Relaxed structures from a DFT study of self-trapped holes (a peroxide at charge +2) in amorphous InGaZnO4 of low density (5.53 g/cm³)

They can include metastable forms and reference structures, such as a clean host or a free molecule. Learned potentials proposed many of the starting structures, and made any amorphous part.

A periodic cell (24 Ga, 24 In, 96 O and 24 Zn atoms, charge +2), relaxed in r2SCAN:
168
Lattice="13.1141 0 0 0 13.1141 0 0 0 13.1141" pbc="T T T"
In 5.629 0.929 0.083
Ga 7.072 3.511 0.191
O 12.011 0.505 0.447
O 5.289 3.098 0.357
In 9.439 6.162 0.487
Zn 0.547 10.249 0.47
O 11.74 10.429 0.452
O 11.434 5.655 0.596
O 7.637 1.757 0.697
O 2.102 2.302 0.726
O 3.412 5.425 0.658
Zn 1.9 4.192 0.877
O 6.003 12.184 0.907
O 3.705 8.358 1.026
O 6.522 9.248 0.983
Ga 4.753 9.956 1.018
In 7.691 11.03 1.05
O 8.084 4.652 1.2
O 2.211 12.346 1.224
O 6.034 6.539 1.701
Ga 4.222 6.746 1.663
In 10.673 9.117 1.696
Ga 2.566 0.926 1.831
O 9.761 0.512 1.881
O 4.41 1.049 2.127
O 9.317 7.518 2.149
O 12.386 7.748 2.071
O 9.385 10.612 2.117
Ga 11.596 0.69 2.241
Zn 4.63 3.083 2.175
O 1.24 9.851 2.226
Ga 8.309 1.526 2.409
Zn 12.233 5.703 2.364
O 0.833 4.663 2.518
O 4.232 10.786 2.591
Ga 2.435 11.172 2.655
O 11.748 2.431 2.902
In 7.274 7.79 2.909
Ga 7.563 4.5 3.031
In 5.441 12.549 3.037
O 1.584 1.303 3.302
Zn 0.479 2.816 3.348
O 8.846 3.072 3.306
O 3.346 6.58 3.297
Ga 0.179 8.861 3.277
O 6.982 11.139 3.256
O 6.02 3.667 3.407
O 12.322 12.761 3.523
O 7.119 0.761 3.564
O 3.299 3.667 3.566
Ga 2.256 5.151 3.633
Zn 9.767 6.565 3.797
Ga 10.546 3.34 3.932
O 11.136 5.126 3.906
O 5.519 8.303 3.921
Zn 8.794 10.864 3.937
O 7.932 5.992 3.968
O 11.714 9.726 3.979
O 2.066 11.654 4.357
O 8.092 9.051 4.518
Ga 11.596 11.492 4.605
Ga 4.465 7.084 4.685
In 6.119 10.058 4.819
In 0.944 0.216 4.948
O 0.475 8.062 4.896
In 4.743 3.619 5.116
O 9.899 11.756 5.217
Ga 6.85 1.05 5.338
O 1.725 5.541 5.345
O 4.984 11.802 5.269
O 5.049 1.592 5.481
O 0.335 2.26 5.457
O 10.318 7.234 5.52
Zn 11.793 8.517 5.615
O 5.105 5.647 5.653
O 10.495 3.225 5.788
O 3.439 8.11 5.803
Ga 1.784 7.335 5.944
Zn 3.124 11.557 5.908
O 12.826 11.846 5.947
Zn 1.379 3.792 6.162
Zn 8.738 8.307 6.15
O 7.364 2.559 6.283
In 10.976 5.384 6.276
O 7.359 12.728 6.409
O 2.188 0.058 6.833
Zn 3.633 1.268 6.773
O 3.122 3.233 6.766
O 6.144 9.723 6.912
In 12.108 2.322 7.047
O 12.688 4.41 7.057
In 9.146 11.931 7.195
Zn 4.43 8.865 7.302
In 8.966 2.98 7.444
In 5.942 6.002 7.497
O 7.675 7.299 7.486
O 9.08 9.801 7.474
In 5.679 11.881 7.455
O 11.828 8.47 7.555
O 3.662 10.641 7.572
O 9.452 4.979 7.687
O 1.526 7.325 7.736
Ga 12.764 11.967 7.738
Zn 6.136 2.14 7.786
O 11.768 7.004 7.896
Zn 0.383 5.85 8.033
O 5.008 0.659 8.206
O 10.499 1.922 8.243
O 5.404 4.007 8.172
O 12.848 0.687 8.281
O 11.052 11.637 8.278
O 4.644 7.338 8.56
Ga 8.655 6.25 8.711
In 7.394 9.462 8.673
In 3.385 3.81 8.825
Zn 10.658 9.73 8.791
O 0.892 11.313 8.92
O 7.519 2.704 9.118
O 1.54 4.736 9.137
Ga 2.702 10.783 9.107
O 8.746 12.818 9.091
In 1.633 0.426 9.19
Zn 2.741 7.473 9.186
O 6.432 11.205 9.297
O 6.998 5.719 9.445
In 10.656 0.35 9.602
O 2.974 1.993 9.716
O 9.719 6.999 9.945
Zn 11.623 7.358 9.873
Ga 6.349 4.086 9.996
O 3.164 12.269 10.033
O 2.455 9.242 10.087
Zn 4.71 0.396 10.187
Zn 5.722 7.161 10.247
O 11.945 9.261 10.32
O 7.081 8.429 10.379
O 9.276 9.774 10.358
O 4.574 4.394 10.629
Zn 7.693 11.999 10.566
Ga 7.897 1.835 10.732
Zn 0.587 9.902 10.678
Ga 1.149 5.373 10.813
O 12.686 6.216 11.007
O 2.559 6.619 10.987
O 6.552 0.608 11.135
O 0.77 0.974 11.113
Ga 8.782 8.095 11.138
O 9.603 1.449 11.216
O 11.372 12.38 11.27
O 7.34 3.502 11.493
In 2.397 2.117 11.785
In 10.681 10.366 11.778
Ga 3.798 5.438 11.948
O 4.88 7.04 11.947
O 1.957 4.208 11.969
O 0.967 11.394 12.032
O 3.876 0.627 12.092
In 3.007 8.49 12.135
Ga 12.972 12.887 12.143
O 8.032 6.902 12.343
Zn 2.928 11.991 12.29
O 8.756 11.685 12.379
O 0.881 8.604 12.472
O 3.93 10.364 12.52
O 10.402 8.201 12.637
In 12.385 7.338 12.812
In 9.941 0.27 12.88
Zn 6.395 7.499 13.109

A periodic cell (24 Ga, 24 In, 96 O and 24 Zn atoms, charge +2), relaxed in HSE06:
168
Lattice="13.1141 0 0 0 13.1141 0 0 0 13.1141" pbc="T T T"
In 5.63 0.94 0.074
Ga 7.088 3.506 0.205
O 11.98 0.507 0.436
O 5.318 3.07 0.389
O 11.711 10.439 0.444
In 9.431 6.161 0.492
Zn 0.516 10.242 0.469
O 3.433 5.413 0.641
O 11.422 5.66 0.597
O 7.665 1.764 0.695
O 2.12 2.299 0.724
Zn 1.912 4.188 0.866
O 6.487 9.287 0.926
O 6.054 12.243 0.924
O 3.681 8.334 1.01
Ga 4.719 9.925 1.01
In 7.679 11.023 1.032
O 8.083 4.658 1.212
O 2.199 12.355 1.224
Ga 4.229 6.736 1.648
In 10.651 9.09 1.645
O 6.042 6.582 1.696
Ga 2.562 0.926 1.837
O 9.752 0.492 1.879
O 12.361 7.759 2.074
O 9.354 10.554 2.091
Ga 11.581 0.685 2.235
O 4.399 1.028 2.152
Zn 4.658 3.04 2.212
O 9.306 7.499 2.155
O 1.223 9.856 2.224
Ga 8.309 1.508 2.411
Zn 12.236 5.694 2.359
O 0.848 4.662 2.511
O 4.221 10.8 2.557
Ga 2.422 11.173 2.646
O 11.733 2.42 2.905
Ga 7.581 4.477 3.046
In 7.283 7.752 2.951
In 5.456 12.533 3.018
O 1.574 1.308 3.298
Zn 0.461 2.812 3.342
O 8.854 3.054 3.306
O 3.377 6.556 3.288
Ga 0.158 8.874 3.275
O 6.982 11.127 3.259
O 6.024 3.682 3.433
O 12.313 12.763 3.512
O 7.111 0.763 3.569
O 3.308 3.664 3.586
Ga 2.268 5.146 3.626
Zn 9.78 6.554 3.806
Ga 10.546 3.334 3.945
O 11.136 5.113 3.9
O 5.538 8.303 3.941
Zn 8.807 10.831 3.917
O 7.948 5.969 3.978
O 11.727 9.736 4.017
O 2.059 11.658 4.342
O 8.094 9.033 4.527
Ga 11.602 11.504 4.608
Ga 4.471 7.082 4.681
In 6.135 10.061 4.822
In 0.955 0.224 4.941
O 0.482 8.052 4.876
In 4.736 3.636 5.127
O 9.898 11.742 5.208
Ga 6.874 1.039 5.348
O 1.732 5.541 5.33
O 4.992 11.796 5.265
O 0.335 2.266 5.458
O 10.332 7.21 5.535
O 5.099 1.645 5.555
Zn 11.81 8.499 5.62
O 5.109 5.652 5.663
O 10.509 3.23 5.802
O 3.44 8.102 5.788
Ga 1.786 7.332 5.927
Zn 3.129 11.572 5.892
O 12.82 11.893 5.944
Zn 1.387 3.795 6.154
Zn 8.742 8.287 6.16
O 7.443 2.506 6.311
In 10.971 5.37 6.296
O 7.359 12.696 6.4
O 2.205 0.065 6.792
Zn 3.638 1.282 6.794
O 3.123 3.245 6.784
O 6.144 9.724 6.908
In 12.127 2.333 7.052
O 12.688 4.416 7.061
In 9.147 11.915 7.176
Zn 4.422 8.873 7.285
In 5.677 11.885 7.448
In 8.995 2.974 7.489
In 5.928 6.004 7.506
O 7.67 7.267 7.474
O 9.078 9.797 7.484
O 11.829 8.444 7.56
O 3.662 10.646 7.572
O 9.464 4.968 7.711
O 1.533 7.322 7.716
Ga 12.769 12.002 7.731
Zn 6.147 2.149 7.77
O 11.772 7.02 7.914
Zn 0.385 5.857 8.034
O 5.021 0.656 8.212
O 5.399 4.012 8.181
O 12.889 0.712 8.264
O 10.536 1.927 8.264
O 11.057 11.659 8.261
O 4.636 7.345 8.549
Ga 8.644 6.242 8.713
In 7.387 9.479 8.658
In 3.383 3.804 8.834
Zn 10.666 9.748 8.791
O 0.89 11.33 8.906
O 7.517 2.717 9.133
O 1.562 4.763 9.14
Ga 2.693 10.792 9.096
O 8.748 12.801 9.061
In 1.623 0.431 9.219
Zn 2.729 7.479 9.182
O 6.43 11.208 9.283
O 6.988 5.719 9.443
In 10.624 0.344 9.602
O 2.952 2 9.722
O 9.709 6.991 9.944
Zn 11.611 7.353 9.891
Ga 6.342 4.094 9.997
O 3.147 12.275 10.026
O 2.439 9.252 10.078
Zn 4.704 0.389 10.184
Zn 5.715 7.179 10.234
O 7.094 8.425 10.338
O 11.939 9.266 10.318
O 9.285 9.771 10.377
O 4.57 4.396 10.63
Zn 7.683 12.021 10.552
Zn 0.578 9.915 10.673
Ga 7.884 1.861 10.752
Ga 1.152 5.368 10.817
O 12.692 6.213 11.013
O 2.552 6.626 10.995
O 6.553 0.621 11.137
O 0.771 0.975 11.13
Ga 8.777 8.098 11.118
O 9.582 1.437 11.216
O 11.361 12.388 11.252
O 7.328 3.518 11.505
In 2.394 2.113 11.792
In 10.683 10.374 11.771
Ga 3.806 5.459 11.936
O 4.881 7.054 11.935
O 1.948 4.198 11.964
O 0.939 11.401 12.036
O 3.878 0.631 12.089
In 2.977 8.493 12.13
Ga 12.948 12.893 12.139
Zn 2.909 11.996 12.307
O 8.05 6.939 12.356
O 8.755 11.694 12.381
O 0.864 8.594 12.479
O 3.89 10.355 12.526
O 10.43 8.193 12.65
In 12.384 7.322 12.811
In 9.92 0.272 12.881
Zn 6.398 7.528 13.1

A periodic cell (24 Ga, 24 In, 96 O and 24 Zn atoms, charge +1, net moment 1 μB), relaxed in HSE06:
168
Lattice="13.1141 0 0 0 13.1141 0 0 0 13.1141" pbc="T T T"
Ga 7.32 3.428 0.036
O 5.554 2.983 0.358
O 11.478 6.045 0.439
In 9.424 6.338 0.381
O 11.782 9.89 0.43
O 11.952 0.432 0.525
O 7.941 1.707 0.59
O 3.534 5.315 0.616
Zn 0.595 10.039 0.626
O 2.166 2.297 0.752
Zn 1.889 4.196 0.836
O 6.117 12.295 0.915
O 3.735 8.27 1.043
O 6.528 9.269 0.987
O 8.184 4.676 1.081
Ga 4.734 9.867 1.078
In 7.718 11.03 1.103
O 2.246 12.341 1.334
O 6.1 6.555 1.687
Ga 4.277 6.657 1.658
Ga 2.58 0.941 1.897
O 9.768 0.448 1.981
Zn 4.721 3.052 2.113
O 9.318 7.573 2.127
In 10.76 9.151 2.068
O 4.401 1.073 2.178
Zn 12.295 5.841 2.225
O 9.396 10.634 2.181
Ga 11.575 0.671 2.312
Ga 8.356 1.532 2.401
O 1.245 9.802 2.427
O 0.842 4.663 2.466
O 12.313 7.749 2.562
O 4.255 10.781 2.623
Ga 2.439 11.157 2.747
O 11.736 2.453 2.848
Ga 7.604 4.553 2.9
In 7.301 7.78 2.95
In 5.459 12.6 2.95
O 8.86 3.113 3.237
Zn 0.462 2.8 3.288
O 6.045 3.77 3.332
O 3.38 6.507 3.283
O 6.955 11.2 3.289
O 1.568 1.296 3.35
O 7.1 0.833 3.523
O 3.327 3.662 3.543
Ga 2.245 5.108 3.62
Ga 0.14 8.938 3.594
O 12.302 12.827 3.652
Ga 10.558 3.428 3.838
O 11.18 5.175 3.821
Zn 9.864 6.638 3.808
O 8.024 5.995 3.903
O 5.502 8.273 3.923
O 11.672 9.883 3.994
Zn 8.768 10.944 3.997
O 2.053 11.663 4.437
O 8.045 9.099 4.49
Ga 4.451 7.049 4.687
Ga 11.535 11.561 4.726
In 6.03 10.072 4.76
In 0.902 0.198 5.007
In 4.795 3.628 5.045
Ga 6.789 1.151 5.278
O 1.606 5.49 5.301
O 0.485 8.263 5.256
O 4.969 11.824 5.337
O 9.83 11.918 5.251
O 4.981 1.612 5.441
O 0.266 2.207 5.457
O 10.338 7.279 5.611
O 10.503 3.315 5.703
O 5.113 5.622 5.652
O 3.393 7.972 5.85
Ga 1.745 7.209 6.033
Zn 3.095 11.612 6
O 7.229 2.735 6.142
Zn 8.751 8.405 6.118
O 12.736 11.89 6.098
Zn 1.356 3.692 6.18
Zn 11.907 8.292 6.23
In 11.011 5.33 6.264
O 7.338 12.977 6.499
Zn 3.584 1.312 6.788
O 3.115 3.264 6.799
O 6.005 9.707 6.827
O 2.113 0.124 6.893
In 12.001 2.148 6.992
O 12.706 4.201 7.124
In 8.915 2.971 7.245
In 9.202 12.378 7.235
Zn 4.333 8.852 7.306
O 7.628 7.282 7.379
O 8.9 10.024 7.366
In 5.693 11.939 7.407
In 5.904 5.976 7.505
O 10.158 1.357 7.582
O 12.023 6.671 7.599
O 3.543 10.594 7.602
Zn 6.115 2.149 7.724
O 9.478 4.914 7.683
Ga 12.563 11.135 7.744
O 1.532 7.097 7.844
O 11.898 9.39 7.781
Zn 0.358 5.612 8.147
O 4.964 0.683 8.18
O 5.398 3.993 8.22
O 10.953 11.83 8.376
In 7.265 9.438 8.489
Ga 8.671 6.271 8.584
O 4.65 7.327 8.579
O 12.646 1.138 8.682
Zn 10.279 9.966 8.787
In 3.4 3.727 8.879
O 7.581 2.662 8.956
O 0.798 11.322 8.974
Ga 2.625 10.783 9.145
In 1.427 0.403 9.187
O 1.583 4.673 9.205
O 6.456 11.216 9.191
Zn 2.764 7.425 9.262
Zn 11.753 7.668 9.328
O 8.722 13.06 9.344
O 7.055 5.689 9.388
In 10.837 0.438 9.649
O 9.759 7.323 9.566
O 2.882 1.942 9.745
Ga 6.445 4.025 9.963
O 3.043 12.283 10.036
O 2.436 9.219 10.111
Zn 4.613 0.375 10.158
Zn 5.825 7.122 10.244
O 7.107 8.473 10.243
Ga 8.019 1.536 10.405
O 9.174 10.016 10.377
Zn 7.815 11.762 10.529
O 12.72 6.364 10.631
O 11.989 9.151 10.646
O 4.638 4.368 10.652
Zn 0.612 9.918 10.846
Ga 1.107 5.386 10.859
O 6.536 0.562 11.049
O 2.588 6.553 11.043
Ga 8.786 8.121 10.996
O 0.767 0.852 11.231
O 9.738 1.545 11.175
O 7.443 3.326 11.343
O 11.369 12.317 11.349
In 2.334 2.064 11.808
Ga 3.905 5.464 11.923
O 4.918 7.088 11.92
In 10.573 10.409 11.903
O 1.764 4.14 11.993
O 3.872 0.605 12.11
O 7.958 6.789 12.128
In 3.036 8.462 12.154
O 0.944 11.324 12.24
Ga 12.933 12.806 12.25
In 12.173 7.646 12.312
O 10.069 8.252 12.388
Zn 2.907 11.989 12.409
O 0.972 8.508 12.539
O 8.807 11.719 12.497
O 3.909 10.34 12.604
In 9.846 0.429 12.92
In 5.737 0.92 13.02
Zn 6.468 7.504 13.093
